Crystal record: Ca2SnSiP4 (I-4)

Ca2SnSiP4 was derived from Cd2SnSiP4 (I-4; itself a constructed crystal) by replacing Cd by Ca.

How was it computed?
Structure relaxed by HSE06 in the program VASP. Relaxed separately: r2SCAN (VASP) and the machine-learned potential PET-OMAD-S.

Computing times, on virtual CPUs of a shared Intel Xeon server
Method | k-points | One run
HSE06 (VASP) | 3×3×3 | not given
r2SCAN (VASP) | 6×6×6 | not given
GLLB-SC (GPAW) | 6×6×6 | 4.3 min on 2 CPUs
SCAN0 (VASP) | 3×3×3 | not given
PET-OMAD-S | n/a | under 1 s on 1 CPU
One run is the wall time to compute the 8-atom cell from scratch, at fixed geometry with those k-points, plus any analysis of its bands, orbitals and charges, which differs between methods. Semilocal runs correct the energies, forces and stresses of HSE06 (VASP) for a coarse k-mesh, and a single run's time leaves them out.

The cell's proportions changed by 58% as it relaxed. A machine-learned potential finds that this structure, once disturbed, distorts and gains at least 20 meV per atom. The formation energy's elemental references include orthorhombic P. The HSE06 k-mesh is coarse, which can put its gap about 0.05 eV off.

Where are the atoms?
data_Ca2SnSiP4
_symmetry_space_group_name_H-M 'I-4'
_symmetry_Int_Tables_number 82
_cell_length_a 6.706
_cell_length_b 6.706
_cell_length_c 8.575
_cell_angle_alpha 90
_cell_angle_beta 90
_cell_angle_gamma 90
loop_
_atom_site_label
_atom_site_fract_x
_atom_site_fract_y
_atom_site_fract_z
Si1 0 0.5 0.25
P1 0.1884 0.2682 0.3642
Ca1 0 0 0
Ca2 0.5 0 0.25
Sn1 0 0 0.5

What does the calculation predict?
Method | Band gap (eV) | Formation energy (eV/atom) | Volume per atom (Å³) | Harmonic-mean electron mass (m_e)
HSE06 | 2.14 | −0.631 | 24.10 | 0.589
r2SCAN | 1.68 | −0.686 | 24.11 | 0.630
PET-OMAD-S | n/a | −0.572 | 23.32 | n/a

In HSE06 the gap is indirect; the valence edge is mainly P p. SOGGA11 in the program VASP disagrees on the harmonic-mean electron mass, giving 2.866 m_e. GLLB-SC in the program GPAW disagrees on the harmonic-mean electron mass, giving 1.232 m_e.

What is known of its stability?
At 0 K, PET-OMAD-S finds it unstable against strain.